Relaxed point defects in BePAlSe (P3m1)

Each is one defect in a periodic cell, named by the atoms that it adds and removes. Nearby atoms may have rearranged, and its site needn't be the most stable one. Unless it was free, the lattice is the bulk crystal's, which may come from another functional.

Al in place of one Se atom (Al15Be14P14Se13, charge -1, atomic moments summing to 0.8 μB), loosely relaxed in r2SCAN+rVV10:
56
Lattice="-7.5429 -6.5324 0 -9.4287 3.2662 0 0 0 -12.3342" pbc="T T T"
Be -7.576 -4.386 -12.262
Be -9.446 -1.086 -12.257
Be -5.653 -1.096 -12.251
Be -11.337 -4.375 -12.212
Be -13.191 -1.106 -12.239
Be -1.917 -1.111 -12.21
Be -7.551 2.15 -12.241
P -7.539 -4.357 -10.116
P -11.32 -4.349 -10.069
P -13.186 -1.087 -10.094
P -9.437 -1.084 -10.113
P -5.635 -1.082 -10.109
P -1.884 -1.097 -10.065
P -7.543 2.16 -10.095
Al -9.423 -5.437 -9.273
Al -15.075 -2.181 -9.311
Al -11.307 -2.172 -9.268
Al -7.535 -2.16 -9.339
Al -3.77 -2.18 -9.267
Al -9.425 1.086 -9.269
Al -5.655 1.09 -9.27
P -7.532 -2.118 -6.972
P -9.379 -5.409 -6.887
P -15.064 -2.161 -6.937
P -11.294 -2.167 -6.863
P -3.761 -2.162 -6.863
P -9.428 1.115 -6.866
P -5.636 1.114 -6.869
Al -11.27 -4.36 -6.081
Al -7.47 -4.263 -6.05
Al -13.201 -1.097 -6.096
Al -9.399 -1.076 -6.102
Al -5.667 -1.08 -6.105
Al -1.882 -1.045 -6.077
Al -7.531 2.213 -6.104
Se -11.316 -4.37 -3.617
Al -7.595 -4.404 -3.57
Se -13.184 -1.13 -3.634
Se -9.431 -1.057 -3.642
Se -5.636 -1.085 -3.641
Se -1.934 -1.112 -3.616
Se -7.535 2.15 -3.642
Be -11.29 -2.191 -2.894
Be -3.777 -2.219 -2.895
Be -7.536 -2.035 -2.868
Be -9.458 1.119 -2.892
Be -5.641 1.087 -2.9
Be -9.48 -5.503 -2.781
Be -14.978 -2.269 -2.832
Se -15.074 -2.199 -0.654
Se -11.313 -2.19 -0.692
Se -7.55 -2.166 -0.679
Se -3.783 -2.198 -0.692
Se -9.451 1.097 -0.69
Se -5.668 1.084 -0.694
Se -9.491 -5.48 -0.602

Al in place of one Se atom (Al15Be14P14Se13, charge -3), loosely relaxed in r2SCAN+rVV10:
56
Lattice="-7.5429 -6.5324 0 -9.4287 3.2662 0 0 0 -12.3342" pbc="T T T"
Be -7.544 -4.359 -12.293
Be -11.316 -4.373 -12.239
Be -13.186 -1.12 -12.244
Be -9.416 -1.068 -12.243
Be -5.665 -1.085 -12.244
Be -1.915 -1.092 -12.244
Be -7.53 2.174 -12.243
P -7.54 -4.361 -10.128
P -11.329 -4.347 -10.09
P -13.186 -1.088 -10.094
P -9.442 -1.084 -10.095
P -5.634 -1.085 -10.097
P -1.887 -1.107 -10.091
P -7.545 2.152 -10.094
Al -9.435 -5.446 -9.294
Al -15.076 -2.188 -9.296
Al -11.312 -2.175 -9.251
Al -7.538 -2.168 -9.307
Al -3.769 -2.183 -9.251
Al -9.43 1.087 -9.253
Al -5.657 1.087 -9.254
P -7.548 -2.183 -6.951
P -9.412 -5.434 -6.934
P -15.098 -2.171 -6.938
P -11.311 -2.174 -6.854
P -3.78 -2.183 -6.853
P -9.438 1.097 -6.857
P -5.656 1.09 -6.863
Al -11.279 -4.377 -6.076
Al -13.237 -1.12 -6.061
Al -9.391 -1.104 -6.07
Al -5.699 -1.115 -6.071
Al -1.899 -1.05 -6.065
Al -7.541 2.213 -6.078
Al -7.536 -4.347 -5.904
Se -11.336 -4.34 -3.629
Se -13.14 -1.154 -3.621
Se -5.625 -1.059 -3.627
Se -1.963 -1.106 -3.623
Se -9.389 -1.009 -3.627
Se -7.526 2.144 -3.633
Al -7.521 -4.344 -3.488
Be -9.428 -5.432 -2.897
Be -15.063 -2.182 -2.895
Be -11.229 -2.161 -2.926
Be -7.523 -2.157 -2.893
Be -3.791 -2.237 -2.925
Be -9.462 1.147 -2.928
Be -5.642 1.102 -2.937
Se -9.471 -5.463 -0.654
Se -15.042 -2.202 -0.655
Se -11.286 -2.176 -0.699
Se -3.786 -2.195 -0.7
Se -7.542 -2.122 -0.652
Se -9.443 1.116 -0.699
Se -5.656 1.091 -0.704

Al in place of one Se atom (Al15Be14P14Se13, charge +2, atomic moments summing to 0.4 μB), relaxed in r2SCAN+rVV10:
56
Lattice="-7.5429 -6.5324 0 -9.4287 3.2662 0 0 0 -12.3342" pbc="T T T"
Be -7.83 -4.089 -12.251
Be -11.339 -4.357 -12.246
Be -5.65 -1.066 -12.249
Be -9.46 -1.027 -12.25
Be -1.846 -1.038 -12.241
Be -12.884 -0.827 -12.247
Be -7.53 1.95 -12.175
Al -15.087 -2.149 -12.035
P -7.488 -4.432 -10.159
P -13.259 -1.159 -10.165
P -11.297 -4.403 -10.11
P -1.883 -1.155 -10.106
P -9.439 -1.134 -10.111
P -5.669 -1.107 -10.115
P -7.535 2.117 -10.037
Al -9.426 -5.515 -9.308
Al -11.314 -2.236 -9.311
Al -7.532 -2.202 -9.311
Al -3.803 -2.197 -9.312
Al -9.441 1.029 -9.254
Al -5.621 1.048 -9.251
Al -15.087 -2.262 -9.146
P -9.427 -5.449 -6.904
P -11.334 -2.187 -6.908
P -7.553 -2.193 -6.907
P -3.781 -2.191 -6.908
P -9.435 1.079 -6.866
P -5.654 1.073 -6.862
P -15.092 -2.189 -6.804
Al -11.313 -4.364 -6.105
Al -7.571 -4.352 -6.089
Al -13.186 -1.084 -6.09
Al -9.443 -1.107 -6.117
Al -5.667 -1.114 -6.106
Al -1.897 -1.096 -6.112
Al -7.545 2.137 -6.07
Se -9.439 -1.071 -3.657
Se -1.891 -1.071 -3.654
Se -11.305 -4.34 -3.646
Se -7.545 -4.331 -3.611
Se -13.197 -1.063 -3.612
Se -5.665 -1.071 -3.647
Se -7.543 2.197 -3.589
Be -15.083 -2.142 -3.214
Be -9.44 -5.435 -2.908
Be -11.297 -2.168 -2.912
Be -7.553 -2.124 -2.911
Be -3.771 -2.124 -2.912
Be -9.45 1.109 -2.891
Be -5.634 1.106 -2.892
Se -9.424 -5.409 -0.705
Se -11.325 -2.163 -0.714
Se -7.578 -2.069 -0.71
Se -3.744 -2.085 -0.71
Se -9.45 1.12 -0.689
Se -5.633 1.084 -0.693

Al in place of one Se atom (Al15Be14P14Se13, charge -2, atomic moments summing to 0.4 μB), loosely relaxed in r2SCAN+rVV10:
56
Lattice="-7.5429 -6.5324 0 -9.4287 3.2662 0 0 0 -12.3342" pbc="T T T"
Be -7.54 -4.34 -12.271
Be -11.321 -4.359 -12.235
Be -13.186 -1.108 -12.247
Be -9.428 -1.065 -12.239
Be -5.66 -1.079 -12.246
Be -1.907 -1.095 -12.234
Be -7.539 2.167 -12.243
P -11.316 -4.343 -10.086
P -7.53 -4.348 -10.118
P -13.181 -1.081 -10.099
P -9.439 -1.077 -10.095
P -5.628 -1.077 -10.102
P -1.883 -1.092 -10.084
P -7.536 2.155 -10.097
Al -9.419 -5.433 -9.286
Al -15.067 -2.184 -9.313
Al -11.307 -2.17 -9.259
Al -7.532 -2.152 -9.316
Al -3.765 -2.175 -9.259
Al -9.426 1.096 -9.262
Al -5.646 1.092 -9.26
P -15.063 -2.179 -6.953
P -7.54 -2.155 -6.957
P -9.393 -5.429 -6.914
P -11.301 -2.17 -6.858
P -3.767 -2.176 -6.856
P -9.425 1.101 -6.862
P -5.636 1.094 -6.863
Al -11.266 -4.369 -6.081
Al -13.216 -1.111 -6.076
Al -9.395 -1.094 -6.076
Al -5.683 -1.104 -6.08
Al -1.884 -1.053 -6.076
Al -7.528 2.205 -6.091
Al -7.488 -4.328 -6.005
Se -11.281 -4.361 -3.624
Al -7.527 -4.305 -3.555
Se -13.231 -1.152 -3.627
Se -5.66 -1.092 -3.628
Se -1.943 -1.108 -3.623
Se -9.453 -1.013 -3.624
Se -7.508 2.103 -3.638
Be -15.124 -2.305 -2.863
Be -11.294 -2.168 -2.913
Be -3.806 -2.232 -2.913
Be -7.614 -2.131 -2.865
Be -9.46 1.125 -2.911
Be -5.62 1.066 -2.917
Be -9.43 -5.496 -2.816
Se -15.06 -2.199 -0.65
Se -11.3 -2.171 -0.699
Se -3.782 -2.189 -0.699
Se -9.444 1.113 -0.696
Se -5.65 1.095 -0.698
Se -9.457 -5.453 -0.629
Se -7.551 -2.114 -0.642

Al in place of one P atom (Al15Be14P13Se14, charge -2), loosely relaxed in r2SCAN+rVV10:
56
Lattice="-7.5429 -6.5324 0 -9.4287 3.2662 0 0 0 -12.3342" pbc="T T T"
Be -7.57 -4.335 -12.276
Be -13.169 -1.077 -12.274
Be -7.547 2.142 -12.276
Be -11.323 -4.364 -12.21
Be -9.428 -1.091 -12.212
Be -5.645 -1.095 -12.209
Be -1.888 -1.079 -12.209
P -7.562 -4.343 -10.164
P -13.178 -1.078 -10.162
P -7.54 2.153 -10.165
P -11.328 -4.357 -10.066
P -9.425 -1.089 -10.071
P -5.641 -1.103 -10.065
P -1.874 -1.074 -10.065
Al -15.084 -2.177 -9.361
Al -9.412 -5.413 -9.254
Al -11.332 -2.165 -9.26
Al -7.538 -2.198 -9.261
Al -3.748 -2.2 -9.253
Al -9.403 1.105 -9.258
Al -5.683 1.089 -9.256
P -9.489 -5.365 -6.86
Al -15.102 -2.179 -6.93
P -11.302 -2.183 -6.863
P -7.56 -2.152 -6.865
P -3.681 -2.163 -6.858
P -5.701 1.002 -6.862
P -9.448 1.073 -6.861
Al -11.414 -4.361 -6.125
Al -5.616 -1.171 -6.128
Al -13.187 -1.084 -6.051
Al -9.442 -1.092 -6.116
Al -1.845 -1.009 -6.122
Al -7.574 -4.337 -6.048
Al -7.55 2.146 -6.049
Se -11.34 -4.352 -3.637
Se -7.58 -4.322 -3.573
Se -13.156 -1.067 -3.573
Se -9.425 -1.085 -3.635
Se -5.64 -1.11 -3.638
Se -1.865 -1.063 -3.636
Se -7.541 2.134 -3.571
Be -9.443 -5.419 -2.875
Be -15.084 -2.168 -2.904
Be -11.301 -2.168 -2.871
Be -7.542 -2.161 -2.872
Be -3.741 -2.166 -2.877
Be -9.423 1.089 -2.87
Be -5.657 1.071 -2.875
Se -9.452 -5.438 -0.68
Se -15.086 -2.17 -0.702
Se -11.291 -2.191 -0.679
Se -3.76 -2.152 -0.681
Se -7.536 -2.143 -0.678
Se -9.456 1.085 -0.677
Se -5.644 1.077 -0.68

Al in place of one P atom (Al15Be14P13Se14, charge -1, atomic moments summing to 0.4 μB), relaxed in r2SCAN+rVV10:
56
Lattice="-7.5429 -6.5324 0 -9.4287 3.2662 0 0 0 -12.3342" pbc="T T T"
Be -7.583 -4.328 -12.297
Be -13.18 -1.082 -12.279
Be -7.547 2.122 -12.289
Be -11.315 -4.366 -12.214
Be -9.442 -1.09 -12.211
Be -5.652 -1.097 -12.218
Be -1.891 -1.087 -12.208
P -7.588 -4.327 -10.186
P -13.186 -1.079 -10.161
P -7.54 2.127 -10.177
P -11.319 -4.361 -10.064
P -9.444 -1.089 -10.062
P -5.651 -1.103 -10.071
P -1.884 -1.082 -10.056
Al -15.116 -2.184 -9.48
Al -9.407 -5.422 -9.26
Al -11.348 -2.172 -9.266
Al -7.549 -2.188 -9.278
Al -3.766 -2.201 -9.264
Al -9.41 1.102 -9.262
Al -5.67 1.086 -9.273
Al -15.142 -2.263 -7.044
P -9.356 -5.376 -6.852
P -11.401 -2.161 -6.856
P -3.718 -2.189 -6.857
P -7.596 -2.088 -6.876
P -5.597 1.017 -6.875
P -9.402 1.118 -6.854
Al -11.3 -4.353 -6.114
Al -9.506 -1.055 -6.107
Al -5.629 -1.136 -6.113
Al -1.849 -1.033 -6.105
Al -7.479 -4.214 -6.008
Al -13.277 -1.072 -5.965
Al -7.44 2.102 -6.001
Se -11.32 -4.357 -3.637
Se -7.559 -4.33 -3.568
Se -9.438 -1.089 -3.635
Se -5.647 -1.105 -3.637
Se -1.876 -1.074 -3.633
Se -7.533 2.132 -3.557
Se -13.182 -1.081 -3.544
Be -9.443 -5.432 -2.873
Be -15.088 -2.185 -2.867
Be -11.294 -2.184 -2.864
Be -7.543 -2.156 -2.87
Be -3.756 -2.155 -2.866
Be -9.435 1.079 -2.867
Be -5.642 1.071 -2.867
Se -9.451 -5.448 -0.683
Se -15.096 -2.18 -0.683
Se -11.301 -2.192 -0.676
Se -3.767 -2.158 -0.676
Se -7.548 -2.138 -0.683
Se -9.461 1.08 -0.679
Se -5.635 1.075 -0.678

Al in place of one Be atom (Al15Be13P14Se14, charge +1), loosely relaxed in r2SCAN+rVV10:
56
Lattice="-7.5429 -6.5324 0 -9.4287 3.2662 0 0 0 -12.3342" pbc="T T T"
Al -7.543 -4.357 -12.238
Be -11.368 -4.33 -12.226
Be -13.151 -1.079 -12.227
Be -9.466 -1.056 -12.227
Be -5.613 -1.063 -12.226
Be -1.901 -1.142 -12.226
Be -7.545 2.119 -12.225
P -11.317 -4.349 -10.088
P -13.193 -1.089 -10.088
P -9.429 -1.088 -10.087
P -5.649 -1.091 -10.088
P -1.885 -1.094 -10.087
P -7.546 2.169 -10.086
P -7.541 -4.356 -9.945
Al -11.309 -2.174 -9.268
Al -3.769 -2.179 -9.269
Al -9.431 1.09 -9.268
Al -5.655 1.09 -9.277
Al -9.474 -5.467 -9.245
Al -15.038 -2.203 -9.245
Al -7.539 -2.124 -9.243
P -9.444 -5.446 -6.852
P -15.084 -2.186 -6.852
P -11.317 -2.176 -6.869
P -7.546 -2.168 -6.85
P -3.779 -2.182 -6.871
P -9.439 1.091 -6.871
P -5.664 1.089 -6.875
Al -11.33 -4.354 -6.085
Al -7.548 -4.36 -6.098
Al -13.199 -1.093 -6.085
Al -9.439 -1.086 -6.085
Al -5.654 -1.087 -6.085
Al -1.896 -1.099 -6.085
Al -7.55 2.162 -6.084
Se -7.541 -4.355 -3.626
Se -11.319 -4.35 -3.632
Se -13.193 -1.088 -3.632
Se -9.429 -1.085 -3.632
Se -5.648 -1.086 -3.632
Se -1.886 -1.093 -3.633
Se -7.543 2.17 -3.631
Be -9.438 -5.445 -2.928
Be -15.073 -2.18 -2.93
Be -11.308 -2.171 -2.886
Be -7.536 -2.159 -2.929
Be -3.767 -2.176 -2.885
Be -9.429 1.094 -2.885
Be -5.655 1.094 -2.886
Se -9.518 -5.488 -0.714
Se -14.999 -2.225 -0.715
Se -11.302 -2.171 -0.685
Se -3.777 -2.184 -0.684
Se -7.54 -2.074 -0.712
Se -9.44 1.102 -0.684
Se -5.662 1.095 -0.685

Se in place of one P atom (Al28Be28P27Se29, charge +1), relaxed in r2SCAN+rVV10:
112
Lattice="0 -13.0647 0 -13.2001 3.2662 0 -5.6572 -3.2662 -12.3342" pbc="T T T"
Be -9.439 -14.148 -12.25
Be -13.201 -14.155 -12.242
Be -15.078 -10.881 -12.25
Be -11.318 -10.885 -12.241
Be -7.553 -10.885 -12.249
Be -16.963 -7.619 -12.25
Be -13.197 -7.62 -12.24
Be -9.43 -7.624 -12.243
Be -5.658 -7.628 -12.24
Be -15.084 -4.358 -12.242
Be -11.316 -4.358 -12.241
Be -7.543 -4.369 -12.249
Be -16.972 -1.102 -12.249
Se -5.658 -14.155 -10.069
P -9.437 -14.139 -10.095
P -15.078 -10.873 -10.094
P -11.316 -10.884 -10.087
P -7.558 -10.889 -10.093
P -16.957 -7.622 -10.094
P -13.198 -7.62 -10.087
P -9.428 -7.621 -10.09
P -5.656 -7.626 -10.086
P -15.083 -4.355 -10.089
P -11.312 -4.354 -10.088
P -7.533 -4.368 -10.094
P -16.979 -1.103 -10.093
P -13.2 -1.086 -10.088
Al -13.192 -11.979 -9.276
Al -9.442 -11.969 -9.261
Al -15.072 -8.702 -9.262
Al -11.313 -8.708 -9.279
Al -7.547 -8.702 -9.276
Al -5.656 -5.46 -9.261
Al -16.966 -5.436 -9.277
Al -13.197 -5.443 -9.28
Al -9.435 -5.449 -9.277
Al -15.077 -2.184 -9.278
Al -11.323 -2.182 -9.277
Al -16.857 -12.043 -9.229
Al -5.657 -11.846 -9.228
Al -7.658 -2.244 -9.227
P -13.202 -11.981 -6.871
P -9.432 -11.977 -6.863
P -5.659 -11.977 -6.853
P -15.085 -8.711 -6.863
P -11.314 -8.713 -6.872
P -7.544 -8.71 -6.87
P -3.772 -8.709 -6.871
P -13.202 -5.445 -6.873
P -9.433 -5.447 -6.872
P -5.658 -5.449 -6.863
P -15.085 -2.18 -6.872
P -11.316 -2.181 -6.871
P -7.544 -2.18 -6.852
P -3.772 -2.18 -6.854
Al -15.075 -10.884 -6.077
Al -11.321 -10.886 -6.083
Al -7.556 -10.88 -6.075
Al -3.763 -10.879 -6.077
Al -13.195 -7.619 -6.089
Al -9.432 -7.623 -6.084
Al -5.659 -7.627 -6.078
Al -15.085 -4.357 -6.084
Al -11.319 -4.358 -6.085
Al -7.548 -4.37 -6.076
Al -3.77 -4.37 -6.076
Al -13.201 -1.092 -6.082
Al -9.443 -1.085 -6.075
Al -5.658 -1.09 -6.071
Se -11.315 -10.885 -3.629
Se -7.543 -10.885 -3.627
Se -3.77 -10.886 -3.628
Se -13.2 -7.62 -3.632
Se -9.429 -7.622 -3.629
Se -5.657 -7.621 -3.626
Se -1.884 -7.621 -3.63
Se -11.315 -4.354 -3.63
Se -7.543 -4.356 -3.628
Se -3.77 -4.356 -3.628
Se -13.199 -1.088 -3.628
Se -9.43 -1.089 -3.627
Se -5.657 -1.088 -3.626
Se -1.883 -1.088 -3.628
Be -5.657 -11.971 -2.877
Be -1.883 -11.973 -2.884
Be -11.313 -8.707 -2.884
Be -7.542 -8.706 -2.875
Be -3.77 -8.706 -2.878
Be -13.199 -5.442 -2.885
Be -9.43 -5.443 -2.879
Be -5.656 -5.443 -2.875
Be -1.882 -5.443 -2.877
Be -11.315 -2.177 -2.876
Be -7.545 -2.178 -2.875
Be -3.767 -2.178 -2.877
Be -13.197 1.089 -2.877
Be -9.429 1.091 -2.877
Se -1.888 -11.978 -0.679
Se -11.312 -8.711 -0.679
Se -7.544 -8.711 -0.68
Se -3.775 -8.708 -0.682
Se -13.2 -5.443 -0.68
Se -9.425 -5.442 -0.683
Se -5.657 -5.443 -0.681
Se -1.884 -5.445 -0.681
Se -11.314 -2.178 -0.68
Se -7.542 -2.178 -0.682
Se -3.772 -2.177 -0.684
Se -13.199 1.083 -0.681
Se -9.427 1.088 -0.682
Se -5.657 1.086 -0.683
Be -13.201 -7.623 -0.029

P in place of one Se atom (Al28Be28P29Se27, charge -1), relaxed in r2SCAN+rVV10:
112
Lattice="0 -13.0647 0 -13.2001 3.2662 0 -5.6572 -3.2662 -12.3342" pbc="T T T"
Be -13.188 -14.162 -12.238
Be -9.441 -14.163 -12.24
Be -5.663 -14.158 -12.237
Be -15.086 -10.887 -12.236
Be -11.315 -10.885 -12.239
Be -7.545 -10.887 -12.236
Be -16.972 -7.622 -12.236
Be -13.2 -7.607 -12.239
Be -9.431 -7.606 -12.24
Be -5.658 -7.621 -12.236
Be -15.074 -4.362 -12.239
Be -11.315 -4.355 -12.232
Be -7.556 -4.361 -12.238
Be -16.97 -1.093 -12.238
P -9.426 -14.153 -10.085
P -5.658 -14.152 -10.088
P -15.088 -10.886 -10.083
P -11.314 -10.887 -10.083
P -7.541 -10.887 -10.083
P -16.973 -7.62 -10.082
P -13.201 -7.621 -10.081
P -9.429 -7.619 -10.083
P -5.658 -7.619 -10.081
P -15.087 -4.353 -10.081
P -11.314 -4.354 -10.073
P -7.542 -4.351 -10.083
P -16.97 -1.086 -10.084
P -13.199 -1.089 -10.08
Al -16.976 -11.974 -9.264
Al -13.202 -11.976 -9.276
Al -9.427 -11.978 -9.274
Al -5.657 -11.98 -9.263
Al -15.087 -8.709 -9.273
Al -11.314 -8.709 -9.278
Al -7.544 -8.711 -9.274
Al -16.972 -5.444 -9.274
Al -13.2 -5.442 -9.277
Al -9.427 -5.441 -9.275
Al -5.657 -5.44 -9.274
Al -15.087 -2.176 -9.273
Al -11.31 -2.176 -9.275
Al -7.54 -2.175 -9.263
P -13.207 -11.975 -6.867
P -9.426 -11.979 -6.867
P -5.66 -12.007 -6.871
P -15.092 -8.714 -6.866
P -11.314 -8.712 -6.867
P -7.543 -8.717 -6.866
P -3.775 -8.717 -6.866
P -13.205 -5.447 -6.866
P -9.423 -5.443 -6.865
P -5.658 -5.439 -6.868
P -15.092 -2.175 -6.865
P -11.308 -2.174 -6.865
P -7.518 -2.164 -6.87
P -3.8 -2.163 -6.872
Al -15.108 -10.896 -6.076
Al -11.315 -10.892 -6.087
Al -7.529 -10.899 -6.074
Al -3.791 -10.9 -6.077
Al -13.207 -7.626 -6.087
Al -9.426 -7.62 -6.085
Al -5.659 -7.616 -6.087
Al -15.092 -4.353 -6.086
Al -11.315 -4.354 -6.091
Al -7.541 -4.335 -6.075
Al -3.776 -4.334 -6.075
Al -13.2 -1.089 -6.087
Al -9.409 -1.095 -6.075
Al -5.66 -1.088 -5.923
Se -11.316 -10.887 -3.631
Se -7.539 -10.89 -3.626
Se -3.775 -10.89 -3.629
Se -13.198 -7.617 -3.631
Se -9.428 -7.618 -3.629
Se -5.656 -7.625 -3.631
Se -1.887 -7.618 -3.63
Se -11.311 -4.35 -3.632
Se -7.54 -4.349 -3.627
Se -3.774 -4.35 -3.627
Se -13.203 -1.086 -3.629
Se -9.423 -1.089 -3.627
P -5.657 -1.087 -3.597
Se -1.892 -1.089 -3.628
Be -5.655 -12.114 -2.901
Be -1.895 -11.979 -2.888
Be -11.313 -8.709 -2.881
Be -7.54 -8.724 -2.881
Be -3.771 -8.725 -2.881
Be -13.197 -5.437 -2.881
Be -9.412 -5.432 -2.882
Be -5.657 -5.435 -2.886
Be -1.9 -5.432 -2.88
Be -11.302 -2.163 -2.881
Be -7.42 -2.103 -2.899
Be -3.893 -2.105 -2.899
Be -13.213 1.101 -2.882
Be -9.419 1.086 -2.886
Se -1.886 -11.977 -0.686
Se -11.315 -8.71 -0.683
Se -7.544 -8.711 -0.68
Se -3.771 -8.711 -0.681
Se -13.2 -5.444 -0.684
Se -9.428 -5.443 -0.681
Se -5.658 -5.441 -0.681
Se -1.887 -5.442 -0.679
Se -11.313 -2.177 -0.68
Se -7.538 -2.175 -0.676
Se -3.775 -2.174 -0.676
Se -13.201 1.09 -0.681
Se -9.426 1.088 -0.681
Se -5.657 1.084 -0.677

One Be vacancy (Al28Be27P28Se28, charge -2), relaxed in r2SCAN+rVV10:
111
Lattice="0 -13.0647 0 -13.2001 3.2662 0 -5.6572 -3.2662 -12.3342" pbc="T T T"
Be -13.182 -14.167 -12.237
Be -9.428 -14.162 -12.248
Be -5.677 -14.167 -12.228
Be -15.095 -10.893 -12.226
Be -11.313 -10.864 -12.239
Be -7.547 -10.862 -12.239
Be -16.974 -7.619 -12.238
Be -13.186 -7.612 -12.246
Be -5.671 -7.611 -12.247
Be -9.432 -7.514 -12.225
Be -15.066 -4.367 -12.238
Be -11.222 -4.406 -12.228
Be -7.634 -4.406 -12.229
Be -16.986 -1.103 -12.227
P -9.426 -14.156 -10.084
P -5.649 -14.155 -10.07
P -15.093 -10.888 -10.07
P -11.314 -10.886 -10.08
P -7.54 -10.885 -10.08
P -16.971 -7.616 -10.083
P -13.198 -7.62 -10.083
P -9.429 -7.629 -10.059
P -5.66 -7.616 -10.084
P -15.086 -4.356 -10.079
P -11.321 -4.347 -10.062
P -7.536 -4.35 -10.065
P -16.969 -1.083 -10.069
P -13.198 -1.087 -10.081
Al -13.2 -11.974 -9.271
Al -9.426 -11.978 -9.278
Al -5.654 -11.974 -9.269
Al -15.084 -8.705 -9.272
Al -11.315 -8.71 -9.266
Al -7.54 -8.709 -9.266
Al -16.976 -5.438 -9.274
Al -13.2 -5.443 -9.268
Al -9.428 -5.441 -9.282
Al -5.656 -5.44 -9.262
Al -15.083 -2.176 -9.269
Al -11.313 -2.173 -9.266
Al -7.539 -2.176 -9.262
Al -16.972 -11.977 -9.223
P -13.208 -11.971 -6.869
P -9.431 -11.974 -6.869
P -5.653 -11.98 -6.867
P -15.089 -8.717 -6.87
P -11.321 -8.716 -6.857
P -7.54 -8.715 -6.857
P -3.773 -8.711 -6.866
P -13.207 -5.45 -6.86
P -9.427 -5.442 -6.86
P -5.649 -5.439 -6.861
P -15.092 -2.173 -6.867
P -11.315 -2.168 -6.857
P -7.535 -2.171 -6.86
P -3.769 -2.174 -6.817
Al -11.32 -10.895 -6.072
Al -7.539 -10.895 -6.075
Al -3.77 -10.89 -6.071
Al -13.21 -7.628 -6.072
Al -9.431 -7.621 -6.086
Al -5.657 -7.614 -6.074
Al -11.317 -4.354 -6.09
Al -7.538 -4.351 -6.076
Al -15.089 -4.35 -6.075
Al -13.209 -1.082 -6.073
Al -9.422 -1.087 -6.074
Al -15.071 -10.877 -5.998
Al -3.772 -4.368 -5.999
Al -5.669 -1.078 -5.998
Se -11.287 -10.877 -3.621
Se -7.553 -10.865 -3.624
Se -3.766 -10.91 -3.623
Se -1.871 -7.654 -3.625
Se -13.168 -7.596 -3.621
Se -9.42 -7.599 -3.629
Se -5.669 -7.65 -3.624
Se -3.774 -4.428 -3.618
Se -11.306 -4.339 -3.633
Se -7.529 -4.341 -3.625
Se -13.225 -1.082 -3.626
Se -9.468 -1.083 -3.623
Se -5.719 -1.055 -3.618
Se -1.821 -1.05 -3.617
Be -5.683 -12.028 -2.893
Be -1.843 -12.024 -2.895
Be -11.3 -8.701 -2.877
Be -7.546 -8.71 -2.873
Be -3.77 -8.736 -2.884
Be -1.951 -5.45 -2.892
Be -13.184 -5.44 -2.876
Be -9.407 -5.417 -2.876
Be -5.598 -5.445 -2.893
Be -11.344 -2.155 -2.877
Be -7.521 -2.115 -2.894
Be -13.229 1.142 -2.894
Be -9.423 1.097 -2.881
Se -1.886 -11.981 -0.683
Se -11.319 -8.716 -0.677
Se -7.547 -8.708 -0.671
Se -3.771 -8.705 -0.681
Se -13.201 -5.445 -0.674
Se -9.427 -5.445 -0.674
Se -5.65 -5.436 -0.679
Se -1.894 -5.434 -0.678
Se -11.316 -2.174 -0.675
Se -7.532 -2.174 -0.68
Se -3.771 -2.177 -0.695
Se -13.206 1.096 -0.68
Se -9.425 1.086 -0.679
Se -5.652 1.083 -0.679
